Relaxed point defects in PdS2 (P21/c)

Each is one defect in a periodic cell, named by the atoms that it adds and removes. Nearby atoms may have rearranged, and its site needn't be the most stable one. Unless it was free, the lattice is the bulk crystal's, which may come from another functional.

One interstitial H atom (HPd16S32, charge -1), loosely relaxed in r2SCAN+rVV10:
49
Lattice="6.0852 -5.4407 5.5189 -6.0852 -5.4407 -5.5189 3.748 0 -10.45" pbc="T T T"
Pd 0.701 -2.772 -13.175
S 1.084 -6.036 -12.387
S -0.654 -3.307 -11.365
Pd -0.254 -5.48 -10.568
S 0.195 -7.643 -9.782
S 0.198 -2.235 -9.773
S 4.184 -7.575 -9.743
S 4.201 -2.122 -9.74
S 2.431 -10.329 -8.774
S -1.586 -4.946 -8.747
S 2.438 -4.877 -8.687
Pd 2.788 -8.169 -7.982
Pd -1.04 -8.208 -7.882
Pd -1.129 -2.79 -7.935
Pd 2.863 -2.698 -7.921
Pd 6.768 -2.773 -7.655
S 3.245 -0.515 -7.162
S -0.727 -6.002 -7.139
S 3.194 -6.033 -7.104
S 7.192 -6.036 -6.87
S 1.292 -8.815 -6.352
S -2.503 -3.321 -6.136
S 1.505 -3.232 -6.099
S 5.43 -3.321 -5.827
Pd 1.887 -10.849 -5.374
Pd -2.096 -5.485 -5.331
Pd 1.868 -5.415 -5.313
Pd 5.892 -5.484 -5.026
S -1.704 -7.655 -4.522
S 2.326 -2.127 -4.523
S 2.561 -7.415 -4.268
S 0.617 -10.224 -3.531
S -3.458 -4.932 -3.532
S 0.57 -4.847 -3.459
H 3.201 -6.569 -3.426
S 4.616 -4.897 -3.176
Pd 0.979 -2.662 -2.703
Pd 1.022 -8.08 -2.649
S 1.389 -0.486 -1.943
S 1.373 -5.923 -1.842
S 5.36 -6.067 -1.605
S -0.377 -8.665 -0.901
S -0.358 -3.222 -0.873
S 3.605 -3.309 -0.607
Pd 0.041 -10.843 -0.116
Pd 0.015 -5.399 -0.065
Pd 3.993 -5.487 0.194
S 4.39 -7.665 0.981
S 2.619 -4.942 1.99

One interstitial H atom (HPd16S32, atomic moments summing to 0.8 μB), loosely relaxed in r2SCAN+rVV10:
49
Lattice="6.0852 -5.4407 5.5189 -6.0852 -5.4407 -5.5189 3.748 0 -10.45" pbc="T T T"
Pd 0.683 -2.825 -13.171
S -2.901 -5.844 -12.673
S 1.088 -6.082 -12.387
S -0.662 -3.36 -11.352
Pd -0.241 -5.531 -10.562
S 0.204 -7.692 -9.787
S 0.21 -2.292 -9.765
S 4.195 -7.515 -9.713
S 4.22 -2.035 -9.734
S 2.403 -10.258 -8.801
S -1.577 -4.991 -8.748
S 2.476 -4.783 -8.674
Pd 2.729 -8.086 -7.989
Pd -1.04 -8.266 -7.884
Pd -1.123 -2.836 -7.924
Pd 2.889 -2.601 -7.908
Pd 6.763 -2.824 -7.65
S -4.706 -5.832 -7.463
S -0.733 -6.036 -7.134
S 3.214 -5.96 -7.101
S 7.201 -6.095 -6.863
S 1.168 -8.699 -6.41
S -2.514 -3.37 -6.131
S 1.57 -3.171 -6.071
S 5.437 -3.379 -5.82
Pd 1.754 -10.75 -5.411
Pd -2.11 -5.536 -5.327
Pd 1.955 -5.323 -5.26
Pd 5.907 -5.542 -5.014
S -1.715 -7.699 -4.52
S -1.709 -2.282 -4.528
S 2.317 -1.986 -4.519
S 2.398 -7.453 -4.383
H 3.475 -7.183 -3.596
S 0.515 -10.167 -3.511
S -3.472 -4.987 -3.528
S 0.63 -4.768 -3.44
S 4.61 -4.965 -3.178
Pd 1.006 -2.577 -2.689
Pd 0.973 -8.017 -2.649
S 1.412 -5.875 -1.834
S 5.359 -6.12 -1.593
S -0.384 -8.581 -0.874
S -0.319 -3.159 -0.861
S 3.613 -3.37 -0.598
Pd 0.04 -10.759 -0.116
Pd 0.068 -5.325 -0.043
Pd 3.991 -5.548 0.204
S 2.626 -4.996 2.003

One interstitial H atom (HPd32S64, charge +1), loosely relaxed in r2SCAN+rVV10:
97
Lattice="-7.7276 0 10.3031 -7.9592 10.8814 -0.2939 -7.9592 -10.8814 -0.2939" pbc="T T T"
Pd -11.941 -5.44 -0.437
Pd -11.941 5.422 -0.427
Pd -7.954 -5.445 -0.292
Pd -7.966 -0.009 -0.293
Pd -7.966 5.43 -0.295
Pd -4.057 0.002 -0.116
S -11.549 -2.167 0.347
S -11.547 3.265 0.352
S -7.565 -7.606 0.5
S -7.573 -2.17 0.493
S -7.576 3.273 0.495
S -7.602 8.721 0.475
S -3.63 -2.171 0.654
S -3.592 3.286 0.658
S -13.278 -4.882 1.384
S -13.281 0.554 1.375
S -9.334 -10.318 1.513
S -9.295 -4.891 1.529
S -9.297 0.553 1.533
S -9.3 5.989 1.53
S -5.324 -4.903 1.69
S -5.359 0.565 1.707
Pd -12.884 -2.726 2.168
Pd -12.882 2.71 2.172
Pd -8.913 -8.166 2.311
Pd -8.906 -2.733 2.315
Pd -8.896 2.712 2.323
Pd -8.919 8.155 2.305
Pd -4.942 -2.739 2.476
Pd -4.928 2.723 2.476
S -16.488 -0.564 2.785
S -12.485 -6.002 2.96
S -12.497 -0.568 2.952
S -12.482 4.863 2.967
S -8.507 -6.016 3.104
S -8.496 -0.577 3.097
S -8.502 4.874 3.104
S -4.539 -0.576 3.253
S -14.209 -3.284 3.997
S -14.21 2.153 3.999
S -10.238 -8.727 4.141
S -10.227 -3.3 4.144
S -10.231 7.591 4.142
S -10.201 2.137 4.162
S -6.259 -3.298 4.302
S -6.25 2.164 4.305
Pd -17.801 -0.007 4.627
Pd -13.814 -5.442 4.785
Pd -13.817 -0.006 4.783
Pd -13.809 5.427 4.794
Pd -9.827 -5.458 4.934
Pd -9.788 -0.03 4.945
Pd -9.831 5.433 4.931
Pd -5.853 -0.002 5.079
S -17.398 -2.165 5.419
S -17.394 3.262 5.424
S -13.403 -7.596 5.576
S -13.42 -2.164 5.573
S -13.416 3.268 5.578
S -13.414 8.716 5.567
S -9.395 -2.207 5.715
S -9.426 3.282 5.733
S -19.121 0.55 6.462
S -15.144 -4.882 6.61
S -15.135 0.557 6.613
S -15.136 5.994 6.617
S -11.148 -4.904 6.766
S -11.082 0.585 6.756
S -11.167 5.997 6.755
S -7.17 0.574 6.899
Pd -18.729 -2.727 7.247
Pd -18.726 2.706 7.25
Pd -14.73 -8.153 7.401
Pd -14.751 -2.726 7.398
Pd -14.746 2.713 7.403
Pd -14.74 8.155 7.395
Pd -10.718 -2.772 7.56
Pd -10.756 2.724 7.569
S -18.331 -0.572 8.038
S -18.328 4.856 8.053
S -14.344 -5.994 8.186
S -14.356 -0.571 8.188
S -14.351 4.869 8.191
S -14.354 10.317 8.177
S -10.377 4.885 8.337
S -10.537 -0.619 8.36
H -9.198 -0.308 8.838
S -20.062 -3.284 9.071
S -20.061 2.149 9.073
S -16.085 -8.689 9.208
S -16.084 -3.291 9.22
S -16.086 2.15 9.221
S -16.084 7.583 9.203
S -12.106 -3.313 9.371
S -12.124 2.181 9.39
Pd -19.668 -0.009 9.86
Pd -7.765 0.007 10.264
